Relaxed crystal structures

Li2ZnSiTe4 (I-42m), relaxed in r2SCAN:
{"group": "I-42m", "cell": {"a": 6.002, "c": 12.857}, "sites": [["Li", "4d", 0, 0.5, 0.25], ["Zn", "2a", 0, 0, 0], ["Si", "2b", 0, 0, 0.5], ["Te", "8i", 0.2387, 0.2387, 0.3817]]}

Li2CdSiTe4 (I-42m), relaxed in r2SCAN:
{"group": "I-42m", "cell": {"a": 6.226, "c": 12.628}, "sites": [["Li", "4d", 0, 0.5, 0.25], ["Cd", "2a", 0, 0, 0], ["Si", "2b", 0, 0, 0.5], ["Te", "8i", 0.2261, 0.2261, 0.3766]]}
